Relaxed structures from a DFT study of these cases:
- Sn on Zn's site near the interface of amorphous Al2O3 on amorphous InGaZn4O7
- Sn on Zn's site with added H near the interface of amorphous Al2O3 on amorphous InGaZn4O7

They can include metastable forms and reference structures, such as a clean host or a free molecule. Learned potentials proposed many of the starting structures, and made any amorphous part.

A periodic cell (Al52Ga11HIn11O155SnZn43, charge +1), relaxed in r2SCAN:
274
Lattice="11 0 0 0 11 0 0 0 25.5228" pbc="T T T"
Al 3.643 1.367 0.034
Zn 3.565 4.392 0.044
Zn 0.566 1.343 0.173
O 5.525 3.909 0.189
O 8.571 7.754 0.18
Al 10.696 4.576 0.347
Zn 2.252 6.991 0.413
Zn 10.523 7.903 0.43
Zn 5.102 8.654 0.404
Ga 6.665 0.507 0.526
O 7.023 9.738 0.596
In 7.575 5.82 0.685
O 3.225 8.863 0.808
Zn 8.631 2.321 1.42
O 2.992 5.591 1.437
O 6.02 7.202 1.439
O 3.948 1.89 1.695
O 10.43 1.553 1.804
O 6.889 1.371 2.132
O 7.754 3.983 2.064
O 10.848 4.457 2.138
O 0.889 7.595 2.078
In 7.75 8.448 2.126
In 5.702 3.186 2.27
Zn 4.468 6.505 2.364
Zn 1.349 5.682 2.563
O 8.703 6.595 2.569
Zn 2.366 8.898 2.632
Zn 10.702 10.882 2.748
O 9.543 9.346 2.949
Ga 3.049 0.945 3.027
O 1.662 10.679 3.01
Zn 0.326 2.755 3.152
O 4.862 4.86 3.307
Zn 10.477 7.653 3.483
In 8.939 4.8 3.628
O 3.802 7.894 3.598
O 6.957 9.58 3.655
Zn 6.316 0.599 3.836
O 2.148 2.412 3.792
O 4.402 10.961 3.783
O 5.455 2.483 4.378
O 1.94 5.447 4.427
Zn 5.254 8.953 4.414
In 3.414 3.827 4.633
Ga 8.656 10.005 4.599
O 10.183 3.342 4.693
O 10.279 0.16 4.756
Zn 5.725 5.75 4.802
O 0.931 8.372 4.793
O 9.943 6.3 5.018
Zn 2.603 7.277 5.025
Zn 1.039 10.329 5.122
O 7.546 4.997 5.25
O 7.67 0.427 5.351
O 6.347 7.379 5.528
Zn 4.311 0.542 5.657
In 0.362 4.811 5.716
O 8.909 8.633 5.816
Zn 9.417 1.569 5.869
Ga 8.118 6.844 5.874
O 2.45 0.241 6.108
In 6.434 3.236 6.143
O 4.636 4.649 6.058
O 5.046 9.758 6.182
In 10.77 7.962 6.533
O 1.805 3.566 6.623
O 3.268 7.72 6.769
Zn 1.491 1.624 6.941
Zn 6.641 10.764 6.886
O 5.405 1.446 7.033
O 8.188 2.469 7.11
Zn 5.346 8.132 7.194
Zn 2.834 9.599 7.325
O 0.543 6.166 7.386
O 0.786 9.5 7.416
O 10.685 1.456 7.553
O 8.664 6.8 7.697
Zn 4.654 5.097 7.924
Zn 2.338 6.771 8.119
O 6.208 4.002 8.201
O 6.755 9.568 8.399
Zn 4.195 1.177 8.534
Zn 9.691 2.838 8.488
Ga 1.946 3.791 8.484
O 5.553 6.737 8.489
Zn 0.03 10.815 8.585
Zn 6.958 2.279 8.693
O 2.477 2.046 8.798
Zn 7.255 5.595 8.777
Zn 10.186 5.696 8.829
O 3.801 10.292 8.879
O 3.069 5.123 9.04
In 8.328 8.403 9.116
O 8.76 4.433 9.272
O 0.368 4.007 9.382
O 9.477 10.075 9.617
O 2.237 7.754 9.718
O 5.686 1.353 9.875
Zn 5.628 10.182 9.987
O 8.555 2.003 10.058
O 10.25 7.127 10.158
Zn 5.501 7.25 10.346
O 1.057 10.921 10.268
O 7.473 7.007 10.404
In 2.774 9.574 10.624
Ga 8.453 0.281 10.66
Ga 0.918 7.276 10.845
In 2.058 1.667 10.906
Ga 8.367 3.683 10.976
Zn 3.502 5.111 11.033
O 3.622 3.155 11.173
O 4.697 8.817 11.151
Ga 5.355 2.454 11.29
Zn 0.299 4.366 11.336
Zn 10.685 9.852 11.345
O 7.085 10.323 11.295
O 6.583 3.846 11.366
O 3.433 0.286 11.703
O 9.505 4.883 11.84
Zn 8.851 6.862 11.796
O 1.615 5.801 11.87
O 4.878 6.159 11.906
O 1.086 8.692 12.003
O 0.558 2.591 12.083
O 9.564 0.212 12.15
O 9.293 8.555 12.696
Zn 6.299 5.174 12.835
Ga 10.091 1.74 12.934
Zn 4.832 7.944 12.904
O 8.5 2.683 13.048
Zn 7.739 9.702 13.001
O 5.559 1.597 13.102
Al 3.998 0.602 13.3
O 7.868 6.151 13.607
Al 1.931 6.413 13.551
O 2.94 1.907 13.815
Sn 4.298 3.496 13.823
Zn 9.15 4.686 13.787
O 3.091 7.712 13.774
Zn 10.868 8.606 13.769
O 6.369 8.491 14.069
Ga 7.14 2.148 14.221
Zn 1.258 2.721 14.21
O 2.725 4.998 14.324
O 4.187 10.175 14.324
O 0.519 6.902 14.448
O 10.928 1.317 14.459
O 10.755 4.051 14.508
O 6.505 3.926 14.61
O 7.19 10.883 14.596
O 1.187 9.788 14.677
H 3.442 5.517 14.834
Al 7.591 7.398 14.899
Al 2.805 9.084 14.862
Al 5.752 9.902 15.253
Al 0.293 0.043 15.545
O 9 7.931 15.8
O 7.913 1.903 15.917
O 4.207 2.974 15.91
O 9.694 10.428 16.021
Al 8.121 0.18 16.101
Al 6.167 4.915 16.098
O 4.427 5.452 16.122
Al 10.845 3.968 16.235
O 6.734 6.565 16.164
Al 0.522 6.725 16.21
O 1.507 3.233 16.315
Al 2.975 4.281 16.448
O 3.154 8.651 16.49
O 5.329 0.235 16.57
O 2.008 5.903 16.556
O 6.362 9.016 16.684
O 10.267 5.597 16.757
O 0.93 0.546 17.018
Al 9.771 8.938 16.989
Al 4.777 1.814 17.11
O 7.568 4.334 17.074
O 0.421 8.268 17.102
O 9.912 3.04 17.328
Al 1.592 1.973 17.625
Al 8.028 2.657 17.552
Al 3.52 6.305 17.596
Al 8.768 5.459 17.712
O 7.715 0.002 17.824
Al 6.438 7.529 17.772
Al 2.04 8.75 17.829
O 3.276 1.562 18.019
Al 6.057 10.29 18.005
O 6.115 2.517 18.104
O 3.292 4.533 18.187
O 5.103 6.522 18.437
O 7.829 6.687 18.567
O 2.582 7.321 18.695
O 9.524 9.446 18.689
O 2.26 10.105 18.897
O 1.101 2.922 19.022
O 8.8 1.934 19.087
O 5.919 8.844 19.065
Al 10.221 3.108 19.187
O 9.232 4.641 19.249
Al 8.957 0.155 19.259
Al 3.377 0.403 19.347
O 5.148 0.224 19.361
Al 5.762 3.108 19.725
Al 2.566 4.125 19.744
O 6.489 4.7 20.084
O 1.16 5.357 20.061
Al 5.23 5.935 20.101
Al 10.033 8.537 20.098
O 3.998 3.011 20.244
Al 8.164 5.682 20.232
O 0.76 8.443 20.189
O 10.709 0.297 20.288
Al 2.029 7.026 20.361
O 9.351 7.033 20.513
Al 1.213 10.179 20.468
Al 5.048 8.648 20.595
O 7.814 10.797 20.595
O 3.625 5.553 20.684
Al 6.177 0.343 20.906
O 2.483 0.443 20.865
O 10.515 3.076 21.012
O 3.334 8.353 21.032
O 6.061 2.085 21.157
O 5.892 7.169 21.197
Al 0.509 4.475 21.428
Al 10.778 1.465 21.705
O 9.576 9.216 21.691
O 5.335 9.989 21.675
Al 4.457 2.579 21.928
O 2.126 3.847 21.985
O 8.352 5.604 22.078
O 1.849 6.667 22.163
Al 9.058 7.341 22.238
Al 8.451 10.497 22.27
O 0.978 10.101 22.413
Al 3.3 5.342 22.526
Al 2.391 0.333 22.642
O 9.272 1.145 22.562
O 4.048 1.123 22.812
Al 3.002 8.074 22.793
O 4.74 4.077 22.855
O 6.868 0.329 23.011
O 1.115 1.646 22.951
O 10.761 4.89 22.985
O 7.646 7.99 23.015
Al 6.001 7.234 23.104
O 4.24 6.825 23.182
O 10.457 7.528 23.333
O 7.562 3.398 23.416
Al 8.949 4.615 23.371
Al 10.647 9.342 23.418
Al 5.103 10.553 23.414
O 3.289 9.845 23.521
Al 7.923 1.681 23.565
Al 1.667 3.283 23.747
Al 0.837 6.376 23.687
O 8.994 9.969 23.943
Al 6.062 4.241 24.038
O 2.29 5.087 24.085
O 5.768 8.872 24.12
O 6.567 5.901 24.231
O 1.962 7.87 24.264
Al 7.721 8.908 24.581
O 3.054 2.745 24.722
Al 2.144 9.581 25.038
O 5.07 0.41 25.113
O 0.418 3.174 25.088
O 0.323 9.555 25.134
O 9.079 4.731 25.153
O 8.026 1.492 25.289
O 0.36 6.143 25.448
O 2.196 0.343 25.482

A periodic cell (Al52Ga11HIn11O155SnZn43, charge +1), relaxed in r2SCAN:
274
Lattice="11 0 0 0 11 0 0 0 25.5228" pbc="T T T"
Zn 3.567 4.405 0.048
Al 3.619 1.362 0.058
Zn 0.546 1.33 0.192
O 5.523 3.916 0.179
O 8.552 7.751 0.177
Al 10.68 4.58 0.355
Zn 2.24 6.974 0.389
Zn 10.509 7.907 0.426
Zn 5.086 8.645 0.388
Ga 6.644 0.504 0.519
O 6.997 9.734 0.59
In 7.552 5.816 0.671
O 3.208 8.85 0.799
Zn 8.617 2.313 1.42
O 2.982 5.598 1.446
O 6.009 7.2 1.438
O 3.934 1.886 1.719
O 10.418 1.554 1.828
O 6.869 1.374 2.125
O 7.754 3.986 2.068
O 10.843 4.464 2.149
O 0.873 7.594 2.077
In 7.742 8.451 2.125
In 5.697 3.193 2.268
Zn 4.455 6.516 2.373
Zn 1.347 5.692 2.584
O 8.703 6.604 2.582
Zn 2.349 8.886 2.628
Zn 10.704 10.89 2.789
O 9.533 9.358 2.959
O 1.657 10.665 3.043
Ga 3.034 0.939 3.051
Zn 0.329 2.764 3.16
O 4.86 4.866 3.307
Zn 10.459 7.652 3.487
In 8.943 4.803 3.637
O 3.784 7.897 3.616
O 6.948 9.6 3.644
Zn 6.306 0.62 3.844
O 2.14 2.399 3.845
O 4.397 10.973 3.808
O 5.457 2.505 4.392
O 1.946 5.426 4.449
Zn 5.248 8.97 4.397
In 3.443 3.822 4.645
Ga 8.639 10.009 4.607
O 10.196 3.341 4.714
O 10.279 0.156 4.794
Zn 5.731 5.744 4.803
O 0.911 8.327 4.808
O 9.947 6.283 5.039
Zn 2.597 7.268 5.054
Zn 1.013 10.264 5.175
O 7.55 4.997 5.263
O 7.66 0.443 5.354
O 6.351 7.384 5.5
Zn 4.295 0.534 5.683
In 0.375 4.797 5.75
O 8.896 8.636 5.815
Zn 9.396 1.577 5.883
Ga 8.113 6.84 5.88
O 2.438 0.217 6.148
O 4.642 4.666 6.086
In 6.426 3.249 6.181
O 5.06 9.759 6.178
In 10.741 7.898 6.557
O 1.832 3.529 6.664
Zn 1.423 1.641 6.776
O 3.242 7.699 6.816
Zn 6.621 10.813 6.901
O 5.364 1.466 7.051
O 8.191 2.483 7.129
Zn 5.296 8.123 7.144
O 0.569 6.128 7.426
O 0.774 9.463 7.383
Zn 2.812 9.583 7.383
O 10.704 1.486 7.565
O 8.752 6.844 7.692
Zn 4.689 5.134 7.969
O 6.24 4.036 8.235
Zn 2.332 6.739 8.195
O 5.649 6.784 8.438
Zn 9.697 2.884 8.515
Ga 1.96 3.73 8.524
O 6.753 9.717 8.464
Zn 0.04 10.809 8.537
Zn 4.198 1.128 8.576
Zn 6.987 2.324 8.748
Zn 7.305 5.613 8.854
O 3.864 10.232 8.895
Zn 10.257 5.715 8.954
In 8.298 8.483 8.998
O 2.61 2.107 9.072
O 3.101 5.045 9.071
O 0.386 3.961 9.414
O 8.797 4.48 9.354
O 9.494 10.079 9.576
O 5.669 1.42 9.918
O 2.424 7.592 9.867
O 8.566 2.048 10.037
Zn 5.716 10.242 10.121
O 1.15 10.777 10.148
O 10.482 7.098 10.294
Zn 5.54 7.369 10.274
O 7.566 7.116 10.373
In 2.889 9.489 10.646
Ga 8.602 0.344 10.698
In 1.955 1.502 10.973
Ga 8.455 3.665 11.107
Zn 3.444 5.136 11.073
Ga 1.129 7.177 11.081
Zn 10.742 9.742 11.247
O 4.826 8.851 11.314
Ga 5.499 2.493 11.352
Zn 0.419 4.356 11.367
O 7.17 10.53 11.399
O 6.675 3.902 11.471
O 4.952 6.106 11.582
O 3.458 0.266 11.695
Zn 8.976 6.945 11.722
O 3.9 3.31 11.851
O 9.633 4.878 11.862
O 9.902 0.335 11.982
O 1.248 8.749 12.024
O 1.726 5.69 12.078
O 0.697 2.608 12.164
O 9.453 8.671 12.618
Zn 6.397 5.388 12.809
O 8.469 2.498 12.918
Ga 10.161 1.796 13.024
Zn 4.867 7.604 12.986
Zn 7.802 9.66 12.976
O 5.53 1.588 13.157
Al 4.039 0.411 13.309
O 8.097 6.264 13.594
Zn 0.077 8.599 13.666
Zn 9.706 5.266 13.796
Sn 4.272 3.205 13.933
H 5.487 6.239 13.946
O 3.064 7.508 13.864
O 3.01 1.625 14.003
Al 2.024 6.082 14.034
O 6.572 8.556 14.095
Ga 7.185 2.089 14.174
Zn 1.371 2.698 14.227
O 0.283 6.7 14.243
O 2.711 4.408 14.267
O 0.079 1.2 14.437
O 6.192 3.84 14.434
O 4.266 10.001 14.352
O 10.636 3.815 14.482
O 7.244 10.959 14.582
O 1.309 9.639 14.819
Al 7.692 7.405 14.916
Al 2.924 8.89 14.936
Al 5.877 9.882 15.234
Al 0.375 10.96 15.569
O 7.924 1.954 15.885
O 9.177 7.784 15.853
O 4.226 2.967 15.973
Al 6.09 4.971 15.962
O 1.884 5.999 16.007
O 9.716 10.386 15.982
Al 8.191 0.239 16.081
O 4.406 5.496 16.093
Al 0.234 6.76 16.064
Al 10.777 3.838 16.206
Al 2.937 4.363 16.235
O 6.798 6.572 16.162
O 1.471 3.225 16.32
O 5.342 0.207 16.564
O 3.254 8.383 16.584
O 10.211 5.477 16.713
O 6.499 9.033 16.692
O 7.487 4.304 16.947
Al 9.778 8.95 17.014
O 0.905 0.524 17.066
Al 4.78 1.781 17.137
O 0.409 8.238 17.079
O 9.868 2.944 17.341
Al 3.534 6.445 17.422
Al 1.588 1.977 17.61
Al 7.976 2.65 17.563
Al 8.666 5.433 17.635
O 7.752 0.073 17.799
Al 6.441 7.537 17.772
Al 2.003 8.661 17.838
O 3.262 1.536 18.014
O 3.072 4.687 17.995
Al 6.107 10.308 17.999
O 6.114 2.495 18.125
O 5.056 6.581 18.411
O 7.801 6.668 18.558
O 2.452 7.19 18.635
O 9.494 9.453 18.692
O 2.273 10.037 18.863
O 1.082 2.931 19.001
O 5.93 8.862 19.052
O 8.744 1.961 19.151
Al 10.186 3.105 19.183
O 9.163 4.619 19.18
O 5.141 0.221 19.339
Al 8.948 0.185 19.277
Al 3.365 0.35 19.31
Al 2.502 4.177 19.564
Al 5.734 3.133 19.719
O 3.95 3.104 20.148
O 6.449 4.729 20.058
O 1.116 5.317 20.084
Al 5.182 5.962 20.064
Al 10.007 8.53 20.093
Al 8.143 5.674 20.199
O 0.735 8.424 20.16
O 10.688 0.288 20.273
Al 2.018 6.974 20.343
Al 1.196 10.154 20.441
O 9.317 7.03 20.496
O 3.569 5.588 20.643
Al 5.034 8.664 20.573
O 7.775 10.803 20.586
O 2.457 0.426 20.822
Al 6.14 0.373 20.907
O 10.508 3.059 21.008
O 3.309 8.349 20.991
O 5.957 2.108 21.149
O 5.862 7.181 21.177
Al 0.544 4.408 21.454
Al 10.754 1.447 21.703
O 9.549 9.214 21.68
O 5.293 10.007 21.66
Al 4.316 2.632 21.871
O 2.159 3.8 22.048
O 8.351 5.582 22.059
O 1.828 6.657 22.155
Al 9.033 7.32 22.224
Al 8.415 10.49 22.258
O 0.957 10.086 22.381
Al 3.281 5.348 22.518
Al 2.361 0.33 22.609
O 9.244 1.134 22.552
O 3.988 1.153 22.78
O 4.715 4.097 22.829
Al 2.971 8.081 22.764
O 6.834 0.342 22.992
O 1.084 1.629 22.958
O 10.768 4.857 22.992
O 7.625 7.978 23.004
Al 5.974 7.237 23.084
O 4.214 6.84 23.16
O 10.434 7.516 23.314
O 7.548 3.394 23.408
Al 8.946 4.6 23.36
Al 10.62 9.333 23.397
Al 5.068 10.573 23.399
O 3.26 9.858 23.506
Al 7.9 1.677 23.561
Al 0.818 6.371 23.68
Al 1.656 3.276 23.783
O 8.962 9.962 23.929
Al 6.04 4.239 24.01
O 2.282 5.103 24.103
O 5.748 8.882 24.103
O 6.537 5.902 24.213
O 1.94 7.876 24.247
Al 7.695 8.899 24.571
O 3.04 2.747 24.756
Al 2.124 9.579 25.032
O 5.047 0.424 25.1
O 0.402 3.167 25.113
O 9.065 4.731 25.146
O 0.299 9.557 25.111
O 8.011 1.484 25.285
O 0.339 6.147 25.444
O 2.179 0.332 25.52

A periodic cell (Al52Ga11HIn11O155SnZn43, charge +1), relaxed in r2SCAN:
274
Lattice="11 0 0 0 11 0 0 0 25.5228" pbc="T T T"
Al 3.627 1.367 0.038
Zn 3.569 4.407 0.051
Zn 0.555 1.344 0.179
O 5.527 3.923 0.179
O 8.55 7.752 0.175
Al 10.68 4.588 0.357
Zn 2.243 6.976 0.383
Zn 10.506 7.909 0.44
Zn 5.087 8.644 0.395
Ga 6.642 0.504 0.523
O 6.994 9.732 0.594
In 7.55 5.817 0.676
O 3.207 8.854 0.793
Zn 8.613 2.318 1.411
O 2.986 5.605 1.442
O 6.007 7.203 1.441
O 3.954 1.89 1.694
O 10.421 1.568 1.811
O 6.877 1.373 2.124
O 7.757 3.988 2.066
O 10.848 4.473 2.148
O 0.878 7.604 2.092
In 7.744 8.45 2.128
In 5.703 3.201 2.273
Zn 4.456 6.518 2.382
Zn 1.353 5.697 2.582
O 8.695 6.601 2.571
Zn 2.365 8.897 2.62
Zn 10.683 10.895 2.742
Ga 3.052 0.962 3.03
O 9.542 9.352 2.957
O 1.66 10.689 3.005
Zn 0.332 2.769 3.162
O 4.86 4.875 3.317
Zn 10.485 7.67 3.512
In 8.953 4.811 3.631
O 3.794 7.913 3.615
O 6.962 9.6 3.654
O 2.158 2.424 3.805
O 4.394 10.983 3.804
Zn 6.311 0.63 3.852
O 5.488 2.513 4.372
O 1.951 5.46 4.446
Zn 5.271 8.958 4.41
Ga 8.656 10.019 4.609
O 10.203 3.361 4.707
In 3.429 3.837 4.667
O 10.287 0.172 4.762
Zn 5.753 5.746 4.806
O 0.938 8.393 4.837
O 9.963 6.319 5.031
Zn 1.062 10.351 5.048
Zn 2.612 7.29 5.061
O 7.573 5.006 5.264
O 7.681 0.453 5.352
O 6.37 7.384 5.525
Zn 4.277 0.513 5.682
In 0.381 4.818 5.746
O 8.919 8.658 5.839
Zn 9.438 1.582 5.892
Ga 8.141 6.852 5.885
O 2.414 0.199 6.145
O 4.667 4.661 6.082
In 6.454 3.241 6.166
O 5.074 9.757 6.177
O 1.839 3.561 6.636
In 10.778 7.957 6.574
O 3.269 7.703 6.82
Zn 6.638 10.813 6.885
O 5.384 1.466 7.003
Zn 1.517 1.628 6.983
O 8.221 2.491 7.129
Zn 5.324 8.134 7.179
O 0.58 6.154 7.421
Zn 2.807 9.583 7.365
O 10.706 1.454 7.579
O 0.814 9.374 7.609
O 8.742 6.834 7.708
Zn 4.716 5.145 7.949
O 6.267 4.039 8.221
Zn 2.328 6.801 8.217
O 6.766 9.69 8.438
Zn 4.237 1.166 8.538
Zn 9.745 2.859 8.537
Ga 2.011 3.802 8.499
O 5.648 6.783 8.486
Zn 0.052 10.818 8.606
Zn 7.041 2.336 8.745
O 2.536 2.056 8.822
Zn 7.34 5.605 8.825
Zn 10.284 5.707 8.937
O 3.85 10.277 8.869
In 8.319 8.483 9.018
O 3.139 5.114 9.069
O 0.444 3.989 9.425
O 8.831 4.453 9.362
O 9.502 10.075 9.651
O 5.72 1.399 9.871
O 2.461 7.621 9.909
O 8.605 2.018 10.066
Zn 5.69 10.256 10.065
O 10.504 7.081 10.286
Zn 5.572 7.347 10.325
O 1.139 10.924 10.252
O 7.575 7.09 10.373
In 2.84 9.574 10.61
Ga 8.54 0.318 10.739
In 2.11 1.67 10.926
Ga 8.451 3.652 11.103
Zn 3.524 5.162 11.097
Ga 1.14 7.2 11.085
O 4.777 8.869 11.219
Ga 5.388 2.507 11.272
O 3.66 3.172 11.277
Zn 10.764 9.836 11.316
O 6.633 3.877 11.39
Zn 0.405 4.387 11.386
O 7.12 10.446 11.393
O 3.537 0.295 11.668
Zn 9 6.932 11.692
O 5.015 6.209 11.842
O 9.598 4.92 11.881
O 1.208 8.767 12.044
O 9.728 0.24 12.145
O 0.636 2.601 12.115
O 1.756 5.717 12.09
O 9.381 8.577 12.701
Zn 6.484 5.287 12.784
O 8.483 2.557 12.882
H 4.636 4.579 12.919
Zn 4.795 7.88 12.933
Ga 10.158 1.783 13.002
Zn 7.791 9.659 13.015
O 5.546 1.721 13.151
Al 4.074 0.504 13.288
O 7.966 6.218 13.645
Zn 0.02 8.569 13.697
Zn 9.644 5.282 13.826
O 3.028 1.752 13.89
O 3.089 7.518 13.897
Sn 4.279 3.339 13.996
Al 2.022 6.093 14.029
O 6.386 8.439 14.089
Ga 7.206 2.3 14.166
Zn 1.335 2.745 14.18
O 2.533 4.396 14.346
O 0.291 6.678 14.306
O 4.221 10.058 14.32
O 0.089 1.231 14.434
O 10.546 3.812 14.505
O 6.341 3.957 14.551
O 7.203 10.812 14.589
O 1.259 9.644 14.806
Al 7.616 7.4 14.946
Al 2.882 8.937 14.929
Al 5.807 9.846 15.251
Al 0.344 10.975 15.562
O 7.882 1.92 15.851
O 9.096 7.803 15.854
Al 8.139 0.199 16.04
O 4.211 2.946 15.977
O 4.401 5.447 16.05
O 9.694 10.393 15.973
Al 6.108 4.926 16.093
O 1.945 6.056 16.101
Al 0.287 6.73 16.127
Al 10.733 3.804 16.218
O 6.741 6.55 16.183
Al 2.879 4.344 16.256
O 1.423 3.218 16.363
O 5.303 0.173 16.574
O 3.242 8.465 16.574
O 10.226 5.467 16.748
O 6.487 9.01 16.693
O 7.505 4.278 17.05
Al 9.751 8.949 17
O 0.891 0.507 17.066
Al 4.752 1.751 17.139
O 0.385 8.24 17.087
O 9.832 2.914 17.364
Al 3.502 6.42 17.402
Al 1.557 1.959 17.634
Al 7.957 2.585 17.572
Al 8.7 5.406 17.698
O 7.73 0.095 17.782
Al 6.43 7.52 17.781
Al 1.996 8.681 17.835
O 3.239 1.528 18.023
O 3.079 4.664 18.006
Al 6.093 10.293 18.003
O 6.085 2.473 18.117
O 5.043 6.546 18.387
O 7.796 6.651 18.566
O 2.457 7.206 18.627
O 9.471 9.453 18.685
O 2.256 10.045 18.878
O 1.062 2.914 19.029
O 5.915 8.843 19.049
O 8.713 1.953 19.183
Al 10.166 3.087 19.215
O 9.194 4.624 19.24
O 5.131 0.208 19.347
Al 8.935 0.177 19.279
Al 3.356 0.349 19.326
Al 2.497 4.168 19.581
Al 5.728 3.12 19.717
O 6.442 4.716 20.058
O 1.111 5.319 20.078
Al 5.173 5.95 20.053
Al 9.995 8.534 20.09
O 3.946 3.091 20.156
Al 8.132 5.674 20.225
O 0.724 8.424 20.159
O 10.678 0.287 20.273
Al 2.011 6.977 20.335
Al 1.185 10.154 20.45
O 9.299 7.039 20.501
O 3.562 5.582 20.638
Al 5.024 8.655 20.576
O 7.763 10.782 20.584
O 2.448 0.428 20.835
Al 6.135 0.363 20.919
O 10.498 3.052 21.033
O 3.3 8.348 20.986
O 5.957 2.1 21.148
O 5.856 7.168 21.167
Al 0.531 4.414 21.451
Al 10.753 1.438 21.715
O 9.55 9.217 21.682
O 5.286 9.994 21.664
Al 4.324 2.627 21.877
O 2.148 3.808 22.041
O 8.343 5.59 22.073
O 1.822 6.66 22.15
Al 9.029 7.329 22.229
Al 8.407 10.482 22.26
O 0.946 10.095 22.389
Al 3.276 5.349 22.514
Al 2.358 0.333 22.62
O 9.236 1.124 22.551
O 3.989 1.15 22.785
O 4.714 4.098 22.827
Al 2.965 8.081 22.761
O 6.827 0.339 22.982
O 1.082 1.632 22.968
O 10.762 4.869 22.99
O 7.616 7.991 22.995
Al 5.97 7.237 23.082
O 4.21 6.842 23.152
O 10.429 7.521 23.319
O 7.547 3.396 23.405
Al 8.945 4.602 23.365
Al 10.614 9.337 23.407
Al 5.065 10.563 23.402
O 3.256 9.855 23.502
Al 7.893 1.676 23.555
Al 0.813 6.377 23.679
Al 1.655 3.286 23.779
O 8.956 9.961 23.933
Al 6.04 4.244 24.01
O 2.28 5.109 24.1
O 5.743 8.878 24.108
O 6.535 5.908 24.213
O 1.936 7.879 24.243
Al 7.689 8.898 24.575
O 3.042 2.756 24.746
Al 2.121 9.581 25.029
O 5.051 0.418 25.094
O 0.404 3.18 25.109
O 9.065 4.733 25.148
O 0.297 9.559 25.12
O 8.005 1.482 25.278
O 0.34 6.156 25.447
O 2.182 0.339 25.498
